Relaxed structures from a DFT study of a Ga dangling bond (backed by three N) near the interface of HfO2 on GaN(0001)

They can include metastable forms and reference structures, such as a clean host or a free molecule. Learned potentials proposed many of the starting structures, and made any amorphous part.

A periodic cell (Ga75H3Hf36N75O73, charge -1), relaxed in r2SCAN:
262
Lattice="11.4785 0 0 -0.4415 11.47 0 0.3635 -0.1144 23.3649" pbc="T T T"
N 6.72 0.415 0.074
N 8.951 2.598 0.072
N 5.779 3.369 0.073
N 2.568 3.969 0.104
N 10.981 4.721 0.139
N 4.895 6.372 0.105
N 1.836 7.02 0.12
N 10.251 7.868 0.091
N 0.997 10.247 0.103
N 0.57 1.582 0.176
N 7 8.63 0.197
N 4.166 9.341 0.202
N 8.012 5.632 0.263
N 9.33 10.921 0.316
N 3.671 0.971 0.362
Ga 4.372 4.562 0.713
Ga 0.557 8.423 0.695
Ga 8.816 9.073 0.716
Ga 8.484 0.841 0.777
Ga 10.735 2.908 0.811
Ga 7.548 3.783 0.774
Ga 1.264 5.259 0.79
Ga 9.838 6.104 0.82
Ga 5.839 10.072 0.835
Ga 2.799 10.588 0.761
Ga 5.395 1.619 0.867
Ga 2.247 2.195 0.89
Ga 6.631 6.855 0.936
Ga 3.555 7.599 0.874
Ga -0.336 11.38 0.98
N 8.47 0.759 2.743
N 7.576 3.812 2.745
N 4.444 4.57 2.712
N 0.514 8.388 2.697
N 8.883 9.132 2.714
N 5.38 1.537 2.798
N 2.269 2.253 2.825
N 10.679 3 2.78
N 1.358 5.315 2.754
N 9.778 6.098 2.772
N 6.665 6.852 2.839
N 3.577 7.616 2.804
N 5.826 9.972 2.788
N 2.73 10.662 2.752
N -0.374 11.41 2.876
Ga 6.714 0.269 3.425
Ga 3.609 0.974 3.405
Ga 8.903 2.531 3.407
Ga 5.797 3.332 3.392
Ga 2.696 4.056 3.401
Ga 11.085 4.799 3.41
Ga 8.021 5.585 3.425
Ga 4.887 6.331 3.424
Ga 1.797 7.102 3.397
Ga 10.225 7.892 3.381
Ga 7.132 8.662 3.409
Ga 4.057 9.413 3.401
Ga 0.982 10.134 3.424
Ga 9.309 10.908 3.41
Ga 0.504 1.744 3.461
N 5.805 3.309 5.345
N 10.215 7.885 5.347
N 6.703 0.237 5.363
N 3.602 0.987 5.354
N 0.497 1.759 5.397
N 8.9 2.525 5.367
N 2.704 4.063 5.359
N 11.091 4.816 5.372
N 8.012 5.591 5.372
N 4.909 6.353 5.367
N 1.811 7.11 5.359
N 7.132 8.647 5.36
N 4.046 9.402 5.356
N 0.953 10.155 5.374
N 9.325 10.923 5.36
Ga 8.464 0.735 6.018
Ga 5.373 1.509 5.97
Ga 2.275 2.266 5.985
Ga 10.659 3.04 6.036
Ga 7.576 3.804 5.996
Ga 4.475 4.572 5.992
Ga 1.375 5.331 6.012
Ga 9.779 6.107 6.017
Ga 6.679 6.871 6.009
Ga 3.58 7.627 6.003
Ga 0.489 8.379 6.026
Ga 8.892 9.148 6.033
Ga 5.81 9.918 6.003
Ga 2.721 10.671 5.999
Ga 11.093 11.432 6.002
N 11.537 -0.019 7.946
N 5.381 1.495 7.907
N 2.277 2.27 7.928
N 7.584 3.798 7.944
N 4.486 4.573 7.932
N 5.801 9.913 7.943
N 2.715 10.676 7.944
N 8.464 0.723 7.962
N 10.67 3.046 8.005
N 1.377 5.334 7.976
N 9.771 6.104 7.973
N 6.674 6.875 7.96
N 3.574 7.626 7.962
N 0.479 8.383 7.978
N 8.89 9.156 7.979
Ga 3.617 1 8.539
Ga 5.805 3.275 8.533
Ga 2.725 4.05 8.55
Ga 6.691 0.214 8.586
Ga 0.528 1.745 8.604
Ga 8.89 2.5 8.589
Ga 11.087 4.851 8.647
Ga 7.998 5.598 8.586
Ga 4.907 6.36 8.6
Ga 1.81 7.125 8.618
Ga 4.047 9.41 8.601
Ga 0.935 10.18 8.572
Ga 10.181 7.888 8.69
Ga 7.13 8.667 8.665
Ga 9.352 10.921 8.67
N 6.694 0.204 10.53
N 3.641 1.01 10.463
N 5.81 3.256 10.457
N 2.762 4.04 10.486
N 7.967 5.59 10.533
N 0.931 10.197 10.507
N 0.573 1.768 10.578
N 8.885 2.495 10.556
N 4.872 6.351 10.565
N 1.797 7.12 10.601
N 10.185 7.868 10.626
N 7.083 8.675 10.587
N 4.019 9.423 10.554
N 9.387 10.969 10.601
N 11.1 4.85 10.654
Ga 7.545 3.791 11.05
Ga 2.37 2.271 11.13
Ga 10.67 3.025 11.073
Ga 4.525 4.531 11.118
Ga 1.46 5.282 11.135
Ga 6.667 6.915 11.138
Ga 0.437 8.449 11.127
Ga 2.699 10.718 11.082
Ga 8.449 0.659 11.156
Ga 5.398 1.492 11.155
Ga 3.564 7.659 11.186
Ga 11.559 -0.026 11.255
Ga 9.691 6.136 11.297
Ga 5.781 9.928 11.264
Ga 8.853 9.185 11.748
O 10.603 2.81 12.933
O 7.499 3.673 12.921
O 4.813 4.23 12.946
O 2.511 11.035 12.869
O 5.371 1.295 12.961
O 2.517 2.4 13.028
O 2.063 5.264 12.952
O 6.394 6.897 12.99
O 0.65 8.64 13.006
O 0.352 0.092 13.135
O 8.285 0.655 13.083
O 9.218 6.158 13.079
O 3.387 7.864 13.08
O 5.605 9.935 13.137
Hf 8.815 2.485 13.895
Hf 1.54 7.05 13.887
Hf 0.705 1.934 13.98
Hf 6.456 5.11 14.081
Hf 3.935 0.826 14.164
Hf 5.132 8.036 14.178
Hf 3.355 4.348 14.334
Hf 1.235 10.205 14.334
O 4.704 6.027 14.625
Hf 6.9 11.058 14.57
O 11.436 5.992 14.682
Hf 9.426 6.19 15.007
O 6.797 9.001 14.981
O 8.944 4.114 15.061
O 1.896 0.823 15.164
O 1.492 3.413 15.207
O 3.091 10.447 15.171
O 10.47 1.841 15.366
O 2.415 5.914 15.432
O 5.595 0.379 15.534
O 7.774 1.728 15.532
O 3.999 2.536 15.454
O 1.455 8.276 15.488
O 7.432 6.337 15.582
O 6.049 4.1 15.779
O -0.142 10.172 15.803
O 8.542 10.721 15.864
O 4.292 8.377 16.125
O 9.696 7.947 16.235
Hf 0.692 4.95 16.324
Hf 7.829 8.841 16.649
Hf 10.702 0.18 16.665
Hf 6.024 2.222 16.683
Hf 9.357 3.133 16.898
O 9.978 5.262 16.856
Hf 4.21 10.393 16.85
Hf 2.523 2.209 17.024
Hf 2.981 7.13 17.001
Hf -0.004 8.594 17.172
O 6.241 10.152 17.153
O 4.654 5.855 17.308
O 2.421 4.346 17.37
Hf 6.683 5.459 17.417
O 0.844 1.204 17.546
O 0.71 6.591 17.524
O 7.538 3.449 17.602
O 11.378 3.605 17.61
O 3.554 0.514 17.697
O 6.902 7.503 17.913
O 2.051 8.9 17.869
O 9.8 1.43 18.043
O 4.432 2.83 18.097
O 10.646 10.206 18.195
O 6.118 0.919 18.341
O 8.211 9.577 18.666
Hf 3.827 4.728 18.794
O 8.421 5.792 18.818
Hf 10.398 5.618 18.853
O 4.424 9.846 18.851
O 3.073 6.723 19.07
O 10.401 7.651 19.127
Hf 11.533 2.26 19.186
Hf 6.387 10.568 19.163
O 2.142 2.706 19.323
O 5.869 4.856 19.251
Hf 4.327 1.157 19.606
O 10.07 3.718 19.637
Hf 7.936 7.59 19.704
Hf 2.854 8.935 19.711
Hf 9.65 10.484 19.948
O 11.401 0.573 20.32
O 8.362 0.175 20.43
O 6.447 8.921 20.434
O 2.339 10.725 20.351
O 5.709 0.065 20.739
O 5.544 2.513 20.686
O 1.358 5.116 20.71
O 1.344 7.896 20.833
O 3.899 4.704 20.953
O 9.038 8.759 21.012
O 10.063 5.899 21.075
O 4.001 7.924 21.121
Hf 6.155 4.418 21.157
O 6.904 6.462 21.172
O 11.173 9.868 21.238
O 2.961 1.486 21.337
O 11.678 2.858 21.289
O 7.93 3.422 21.266
Hf 10.836 7.835 21.296
Hf 2.143 3.343 21.426
Hf 2.631 6.439 21.404
Hf 7.088 1.342 21.492
Hf 1.442 -0.05 21.617
Hf 9.99 3.926 21.667
Hf 5.786 8.021 22.049
H 8.274 5.754 22.636
H 3.986 0.96 22.708
H 9.795 10.809 22.669

A periodic cell (Ga75H3Hf36N75O73, charge +1), relaxed in r2SCAN:
262
Lattice="11.4785 0 0 -0.4415 11.47 0 0.3635 -0.1144 23.3649" pbc="T T T"
N 6.72 0.418 0.075
N 8.948 2.602 0.069
N 5.778 3.377 0.072
N 2.566 3.975 0.105
N 10.979 4.726 0.136
N 4.895 6.378 0.107
N 1.835 7.026 0.127
N 10.252 7.874 0.091
N 0.999 10.252 0.106
N 0.57 1.587 0.169
N 7.002 8.636 0.202
N 4.168 9.345 0.207
N 8.012 5.637 0.263
N 9.33 10.925 0.322
N 3.671 0.976 0.362
Ga 4.371 4.568 0.712
Ga 0.557 8.429 0.695
Ga 8.818 9.077 0.715
Ga 8.485 0.845 0.774
Ga 10.733 2.911 0.801
Ga 7.548 3.787 0.77
Ga 1.261 5.264 0.788
Ga 9.838 6.109 0.817
Ga 5.842 10.078 0.836
Ga 2.801 10.593 0.758
Ga 5.395 1.625 0.863
Ga 2.246 2.199 0.886
Ga 6.631 6.859 0.935
Ga 3.557 7.603 0.875
Ga -0.337 11.385 0.978
N 8.47 0.76 2.747
N 7.576 3.813 2.746
N 4.444 4.571 2.713
N 0.514 8.39 2.703
N 8.883 9.133 2.723
N 5.381 1.539 2.798
N 2.269 2.254 2.824
N 10.678 3 2.777
N 1.358 5.315 2.754
N 9.779 6.1 2.776
N 6.666 6.854 2.844
N 3.578 7.617 2.807
N 5.828 9.972 2.795
N 2.731 10.665 2.753
N -0.375 11.413 2.878
Ga 6.713 0.272 3.418
Ga 3.61 0.976 3.397
Ga 8.904 2.534 3.398
Ga 5.797 3.333 3.386
Ga 2.696 4.056 3.393
Ga 11.086 4.797 3.399
Ga 8.02 5.585 3.417
Ga 4.887 6.33 3.417
Ga 1.799 7.1 3.387
Ga 10.226 7.893 3.374
Ga 7.132 8.662 3.404
Ga 4.057 9.414 3.393
Ga 0.984 10.138 3.413
Ga 9.309 10.91 3.404
Ga 0.504 1.747 3.452
N 5.806 3.306 5.346
N 6.702 0.236 5.367
N 3.603 0.986 5.354
N 0.498 1.758 5.397
N 8.9 2.524 5.369
N 2.705 4.06 5.357
N 11.093 4.81 5.369
N 8.012 5.586 5.374
N 4.91 6.348 5.369
N 1.816 7.104 5.357
N 10.216 7.881 5.36
N 7.132 8.643 5.375
N 4.046 9.399 5.357
N 0.955 10.156 5.374
N 9.324 10.921 5.372
Ga 8.459 0.739 6
Ga 5.371 1.51 5.963
Ga 2.277 2.265 5.973
Ga 10.66 3.037 6.026
Ga 7.574 3.799 5.988
Ga 4.473 4.566 5.983
Ga 1.377 5.325 6
Ga 9.781 6.092 5.992
Ga 6.676 6.858 5.992
Ga 3.583 7.622 5.99
Ga 0.504 8.377 5.998
Ga 8.892 9.145 6.014
Ga 5.803 9.92 5.985
Ga 2.724 10.672 5.987
Ga 11.099 11.434 5.982
N 11.539 -0.019 7.948
N 5.383 1.489 7.909
N 2.278 2.264 7.923
N 7.583 3.793 7.947
N 4.486 4.564 7.931
N 5.792 9.912 7.946
N 2.715 10.672 7.94
N 8.459 0.724 7.965
N 10.667 3.039 8.008
N 1.378 5.326 7.975
N 9.775 6.083 7.967
N 6.671 6.858 7.966
N 3.581 7.62 7.959
N 0.5 8.378 7.966
N 8.89 9.149 8.016
Ga 3.616 0.997 8.532
Ga 5.803 3.27 8.531
Ga 2.727 4.04 8.545
Ga 6.683 0.215 8.587
Ga 0.535 1.751 8.594
Ga 8.888 2.504 8.585
Ga 11.098 4.833 8.639
Ga 8.002 5.583 8.583
Ga 4.896 6.342 8.593
Ga 1.827 7.108 8.604
Ga 10.228 7.848 8.583
Ga 7.085 8.643 8.583
Ga 4.033 9.404 8.592
Ga 0.944 10.179 8.558
Ga 9.356 10.958 8.593
N 6.693 0.195 10.537
N 3.636 1.003 10.457
N 5.811 3.252 10.459
N 2.76 4.029 10.484
N 7.983 5.579 10.539
N 0.93 10.192 10.495
N 0.558 1.755 10.571
N 8.888 2.466 10.56
N 4.876 6.348 10.563
N 1.798 7.108 10.591
N 10.212 7.852 10.59
N 7.085 8.665 10.597
N 4.026 9.408 10.551
N 9.372 10.94 10.631
N 11.098 4.851 10.661
Ga 8.878 9.138 10.884
Ga 2.366 2.261 11.133
Ga 10.667 3.018 11.083
Ga 7.542 3.77 11.06
Ga 4.52 4.519 11.131
Ga 1.468 5.269 11.146
Ga 0.495 8.447 11.13
Ga 2.706 10.716 11.086
Ga 8.413 0.677 11.207
Ga 5.382 1.495 11.161
Ga 6.658 6.857 11.161
Ga 3.566 7.648 11.201
Ga 11.603 -0.021 11.275
Ga 9.698 6.094 11.321
Ga 5.737 9.959 11.298
O 10.583 2.791 12.93
O 7.521 3.671 12.925
O 2.071 5.264 12.948
O 2.485 11.028 12.863
O 5.353 1.282 12.96
O 2.497 2.381 13.023
O 4.811 4.219 12.952
O 6.417 6.893 12.991
O 0.601 8.622 12.997
O 0.307 0.073 13.137
O 8.308 0.574 13.124
O 9.252 6.331 13.079
O 3.387 7.868 13.08
O 5.62 9.921 13.144
Hf 8.81 2.457 13.928
Hf 1.529 7.041 13.894
Hf 0.689 1.936 13.999
Hf 6.45 5.095 14.104
Hf 3.905 0.837 14.168
Hf 5.14 8.04 14.191
Hf 1.227 10.194 14.349
Hf 3.355 4.347 14.352
O 4.711 6.035 14.616
O 11.438 5.972 14.675
Hf 6.871 11.093 14.707
O 6.862 8.996 14.945
Hf 9.435 6.19 15.028
O 8.944 4.107 15.057
O 1.862 0.8 15.156
O 1.482 3.418 15.194
O 3.081 10.453 15.164
O 10.455 1.844 15.372
O 2.42 5.92 15.424
O 7.747 1.697 15.539
O 3.963 2.543 15.458
O 1.46 8.282 15.473
O 5.541 0.417 15.553
O 7.437 6.327 15.582
O 6.028 4.097 15.783
O 11.324 10.154 15.805
O 8.563 10.723 15.876
O 4.308 8.387 16.106
O 9.7 7.936 16.233
Hf 0.701 4.95 16.333
Hf 10.725 0.182 16.686
Hf 5.997 2.234 16.72
Hf 7.841 8.83 16.654
Hf 9.37 3.142 16.924
O 9.996 5.258 16.861
Hf 4.184 10.401 16.855
Hf 2.993 7.134 17
Hf 2.517 2.223 17.061
O 6.248 10.2 17.078
Hf 0.007 8.595 17.197
O 4.658 5.865 17.306
O 2.436 4.359 17.362
Hf 6.681 5.47 17.432
O 0.731 6.601 17.511
O 0.851 1.192 17.562
O 7.537 3.459 17.595
O 11.402 3.585 17.596
O 3.553 0.523 17.714
O 6.885 7.52 17.911
O 2.072 8.919 17.852
O 9.801 1.435 18.047
O 4.429 2.839 18.107
O 10.648 10.211 18.203
O 6.123 0.926 18.35
O 8.204 9.586 18.653
Hf 3.829 4.744 18.805
O 8.427 5.824 18.803
O 4.451 9.821 18.829
Hf 10.404 5.644 18.863
O 3.077 6.735 19.062
O 10.453 7.673 19.113
Hf 6.39 10.58 19.143
Hf 11.529 2.266 19.198
O 2.135 2.722 19.317
O 5.869 4.862 19.256
Hf 4.32 1.155 19.636
O 10.065 3.732 19.616
Hf 7.913 7.602 19.718
Hf 2.867 8.939 19.71
Hf 9.65 10.492 19.953
O 11.406 0.576 20.324
O 8.361 0.176 20.422
O 6.448 8.94 20.439
O 2.368 10.737 20.352
O 5.713 0.058 20.732
O 5.542 2.512 20.696
O 1.361 5.132 20.712
O 1.358 7.912 20.834
O 3.899 4.712 20.957
O 9.045 8.756 20.996
O 10.063 5.912 21.059
O 4.007 7.929 21.117
Hf 6.151 4.418 21.17
O 6.897 6.47 21.172
O 11.173 9.875 21.243
O 2.955 1.502 21.333
O 11.668 2.873 21.282
O 7.929 3.426 21.262
Hf 10.848 7.845 21.297
Hf 2.136 3.359 21.433
Hf 2.635 6.45 21.416
Hf 7.091 1.34 21.491
Hf 1.451 -0.05 21.617
Hf 9.981 3.936 21.658
Hf 5.785 8.036 22.055
H 8.272 5.765 22.637
H 3.99 0.966 22.708
H 9.799 10.813 22.675

A periodic cell (Ga75H3Hf36N75O73, net moment 1 μB), relaxed in r2SCAN:
262
Lattice="11.4785 0 0 -0.4415 11.47 0 0.3635 -0.1144 23.3649" pbc="T T T"
N 6.72 0.417 0.074
N 8.951 2.6 0.071
N 5.779 3.373 0.074
N 2.567 3.973 0.105
N 10.981 4.724 0.138
N 4.896 6.375 0.105
N 1.836 7.024 0.125
N 10.252 7.871 0.089
N 0.999 10.25 0.103
N 0.572 1.586 0.172
N 7.002 8.633 0.198
N 4.167 9.343 0.204
N 8.013 5.635 0.261
N 9.331 10.924 0.318
N 3.671 0.974 0.363
Ga 4.373 4.565 0.714
Ga 0.558 8.427 0.695
Ga 8.818 9.076 0.715
Ga 8.485 0.844 0.776
Ga 10.735 2.91 0.808
Ga 7.548 3.785 0.773
Ga 1.263 5.261 0.791
Ga 9.838 6.107 0.818
Ga 5.841 10.075 0.835
Ga 2.801 10.591 0.76
Ga 5.396 1.623 0.866
Ga 2.247 2.198 0.889
Ga 6.632 6.857 0.935
Ga 3.557 7.602 0.876
Ga -0.336 11.384 0.979
N 8.47 0.76 2.744
N 7.577 3.812 2.747
N 4.445 4.571 2.714
N 0.515 8.39 2.7
N 8.884 9.133 2.717
N 5.381 1.538 2.799
N 2.269 2.254 2.825
N 10.679 3 2.78
N 1.359 5.315 2.755
N 9.779 6.099 2.773
N 6.666 6.853 2.84
N 3.579 7.617 2.807
N 5.827 9.973 2.791
N 2.731 10.663 2.753
N -0.373 11.412 2.876
Ga 6.714 0.27 3.423
Ga 3.611 0.975 3.402
Ga 8.904 2.532 3.404
Ga 5.798 3.333 3.39
Ga 2.697 4.056 3.398
Ga 11.086 4.798 3.406
Ga 8.021 5.585 3.422
Ga 4.888 6.331 3.422
Ga 1.798 7.102 3.393
Ga 10.226 7.892 3.377
Ga 7.132 8.662 3.406
Ga 4.058 9.414 3.398
Ga 0.983 10.136 3.42
Ga 9.309 10.909 3.406
Ga 0.505 1.745 3.458
N 5.806 3.307 5.346
N 6.704 0.236 5.367
N 3.603 0.986 5.355
N 0.498 1.758 5.399
N 8.901 2.524 5.37
N 2.706 4.061 5.359
N 11.092 4.813 5.372
N 8.013 5.589 5.375
N 4.911 6.351 5.37
N 1.814 7.108 5.359
N 10.217 7.882 5.351
N 7.132 8.645 5.364
N 4.048 9.401 5.358
N 0.954 10.155 5.376
N 9.325 10.923 5.363
Ga 8.463 0.735 6.012
Ga 5.373 1.508 5.967
Ga 2.276 2.265 5.98
Ga 10.66 3.038 6.032
Ga 7.576 3.801 5.994
Ga 4.475 4.569 5.988
Ga 1.377 5.328 6.006
Ga 9.78 6.101 6.007
Ga 6.679 6.867 6.004
Ga 3.582 7.624 5.997
Ga 0.495 8.378 6.014
Ga 8.892 9.146 6.02
Ga 5.809 9.918 5.997
Ga 2.723 10.671 5.994
Ga 11.095 11.432 5.995
N 11.535 -0.021 7.95
N 5.383 1.491 7.909
N 2.278 2.266 7.927
N 7.585 3.795 7.947
N 4.487 4.569 7.933
N 5.801 9.91 7.948
N 2.716 10.673 7.943
N 8.465 0.72 7.967
N 10.669 3.043 8.007
N 1.378 5.33 7.976
N 9.774 6.097 7.972
N 6.675 6.87 7.966
N 3.577 7.623 7.961
N 0.486 8.38 7.974
N 8.891 9.152 7.981
Ga 3.618 0.998 8.537
Ga 5.805 3.271 8.533
Ga 2.727 4.045 8.547
Ga 6.689 0.213 8.587
Ga 0.531 1.746 8.598
Ga 8.89 2.499 8.586
Ga 11.092 4.843 8.641
Ga 8.001 5.591 8.584
Ga 4.904 6.352 8.595
Ga 1.817 7.118 8.609
Ga 10.195 7.877 8.642
Ga 7.122 8.658 8.632
Ga 4.043 9.406 8.596
Ga 0.94 10.179 8.565
Ga 9.352 10.925 8.64
N 6.695 0.199 10.536
N 3.64 1.006 10.461
N 5.811 3.253 10.459
N 2.761 4.034 10.485
N 7.976 5.583 10.536
N 0.932 10.194 10.501
N 0.564 1.761 10.575
N 8.888 2.478 10.559
N 4.875 6.351 10.564
N 1.796 7.114 10.595
N 10.19 7.868 10.603
N 7.098 8.673 10.589
N 4.026 9.414 10.552
N 9.377 10.94 10.611
N 11.1 4.852 10.656
Ga 2.368 2.264 11.13
Ga 10.669 3.023 11.078
Ga 7.545 3.78 11.054
Ga 4.523 4.525 11.123
Ga 1.465 5.275 11.139
Ga 6.664 6.888 11.147
Ga 0.464 8.447 11.125
Ga 2.704 10.716 11.084
Ga 8.435 0.664 11.18
Ga 5.392 1.492 11.161
Ga 3.564 7.654 11.193
Ga 11.578 -0.025 11.262
Ga 9.697 6.117 11.303
Ga 5.764 9.94 11.279
Ga 8.872 9.152 11.366
O 10.591 2.8 12.931
O 7.511 3.671 12.923
O 4.811 4.223 12.948
O 2.066 5.263 12.949
O 2.497 11.031 12.866
O 5.364 1.288 12.965
O 2.505 2.39 13.025
O 6.407 6.896 12.989
O 0.621 8.629 13
O 0.327 0.082 13.134
O 8.302 0.602 13.107
O 9.241 6.251 13.078
O 3.387 7.867 13.079
O 5.617 9.93 13.139
Hf 8.81 2.467 13.909
Hf 1.534 7.045 13.888
Hf 0.695 1.935 13.989
Hf 6.45 5.103 14.091
Hf 3.916 0.831 14.166
Hf 5.139 8.041 14.181
Hf 3.354 4.347 14.342
Hf 1.229 10.198 14.339
O 4.707 6.032 14.617
Hf 6.876 11.087 14.649
O 11.438 5.982 14.68
Hf 9.431 6.187 15.017
O 6.838 9.003 14.957
O 8.947 4.106 15.058
O 1.875 0.811 15.16
O 1.484 3.415 15.201
O 3.082 10.451 15.168
O 10.46 1.844 15.37
O 2.418 5.917 15.426
O 5.558 0.4 15.548
O 7.75 1.705 15.526
O 3.978 2.541 15.456
O 1.458 8.279 15.477
O 7.434 6.329 15.579
O 6.037 4.098 15.78
O 11.329 10.162 15.803
O 8.553 10.726 15.87
O 4.303 8.382 16.11
O 9.698 7.942 16.229
Hf 0.698 4.952 16.329
Hf 7.837 8.838 16.649
Hf 10.715 0.181 16.676
Hf 6.006 2.229 16.702
Hf 9.368 3.14 16.912
O 9.987 5.261 16.858
Hf 4.191 10.395 16.854
Hf 2.52 2.218 17.043
Hf 2.989 7.133 16.997
O 6.242 10.179 17.11
Hf 0.001 8.593 17.184
O 4.657 5.861 17.306
O 2.429 4.352 17.366
Hf 6.683 5.464 17.423
O 0.725 6.599 17.515
O 0.846 1.202 17.553
O 7.539 3.452 17.593
O 11.39 3.601 17.609
O 3.552 0.519 17.707
O 6.896 7.512 17.908
O 2.067 8.913 17.855
O 9.801 1.434 18.044
O 4.43 2.835 18.101
O 10.648 10.208 18.199
O 6.121 0.924 18.347
O 8.207 9.583 18.657
Hf 3.829 4.738 18.799
O 8.423 5.806 18.811
O 4.439 9.83 18.84
Hf 10.399 5.628 18.859
O 3.076 6.73 19.063
O 10.429 7.66 19.116
Hf 6.388 10.575 19.15
Hf 11.531 2.263 19.195
O 2.139 2.714 19.321
O 5.869 4.857 19.251
Hf 4.322 1.157 19.622
O 10.065 3.723 19.63
Hf 7.924 7.596 19.709
Hf 2.86 8.935 19.709
Hf 9.65 10.488 19.95
O 11.403 0.574 20.322
O 2.354 10.73 20.349
O 8.361 0.175 20.425
O 6.448 8.931 20.435
O 5.71 0.061 20.734
O 5.541 2.513 20.692
O 1.362 5.124 20.712
O 1.352 7.903 20.833
O 3.901 4.709 20.955
O 9.043 8.756 21
O 10.063 5.905 21.066
O 4.004 7.926 21.118
Hf 6.153 4.418 21.163
O 6.9 6.466 21.17
O 11.174 9.87 21.238
O 2.958 1.494 21.335
O 11.673 2.866 21.286
O 7.928 3.423 21.265
Hf 10.843 7.839 21.296
Hf 2.139 3.351 21.431
Hf 2.634 6.445 21.413
Hf 7.089 1.34 21.491
Hf 1.448 -0.052 21.617
Hf 9.984 3.93 21.665
Hf 5.786 8.029 22.051
H 8.274 5.759 22.635
H 3.988 0.963 22.709
H 9.797 10.813 22.672
